Relaxed crystal structures

KAlH4 (I41/a), relaxed in PBE:
{"group": "I4_1/a", "origin": 2, "cell": {"a": 5.41, "c": 12.799}, "sites": [["K", "4a", 0, 0.25, 0.125], ["Al", "4b", 0, 0.25, 0.625], ["H", "16f", 0.2317, 0.345, 0.5531]]}

KB2H7 (Cm), no spin, relaxed in PBE:
{"group": "Cm", "cell": {"a": 7.608, "b": 6.927, "c": 5.308, "beta": 124.81}, "sites": [["K", "2a", 0.544, 0, 0.043], ["B", "2a", 0.19, 0, 0.2092], ["B", "2a", 0.8595, 0, 0.7935], ["H", "2a", 0.9853, 0, 0.0931], ["H", "2a", 0.2269, 0, 0.464], ["H", "4b", 0.2494, 0.147, 0.1559], ["H", "2a", 0.9355, 0, 0.6466], ["H", "4b", 0.7585, 0.1464, 0.7573]]}

K2B3H11 (Cm), relaxed in PBE:
{"group": "Cm", "cell": {"a": 8.33, "b": 4.891, "c": 9.974, "beta": 106.8}, "sites": [["K", "2a", 0.755, 0, 0.299], ["K", "2a", 0.2251, 0, 0.7022], ["B", "2a", 0.0242, 0, 0.1148], ["B", "2a", 0.959, 0, 0.8867], ["B", "2a", 0.4959, 0, 0.5012], ["H", "2a", 0.0788, 0, 0.0046], ["H", "2a", 0.1698, 0, 0.1885], ["H", "4b", 0.9525, 0.2095, 0.1279], ["H", "2a", 0.8134, 0, 0.8846], ["H", "4b", 1.0006, 0.2072, 0.8376], ["H", "2a", 0.5471, 0, 0.6298], ["H", "2a", 0.3417, 0, 0.4634], ["H", "4b", 0.5474, 0.2056, 0.4553]]}

KBe(BH4)H2 (P21), relaxed in PBE:
{"group": "P2_1", "cell": {"a": 6.674, "b": 4.412, "c": 7.257, "beta": 101.7}, "sites": [["K", "2a", 0.2826, 0.88, 0.6939], ["Be", "2a", 0.1151, 0.3196, 0.019], ["B", "2a", 0.2085, 0.382, 0.345], ["H", "2a", 0.0719, -0.007, 0.0011], ["H", "2a", 0.248, 0.3819, 0.8961], ["H", "2a", 0.2774, 0.3799, 0.1959], ["H", "2a", 0.3682, 0.3617, 0.4624], ["H", "2a", 0.1239, 0.6226, 0.3571], ["H", "2a", 0.1003, 0.1643, 0.3552]]}
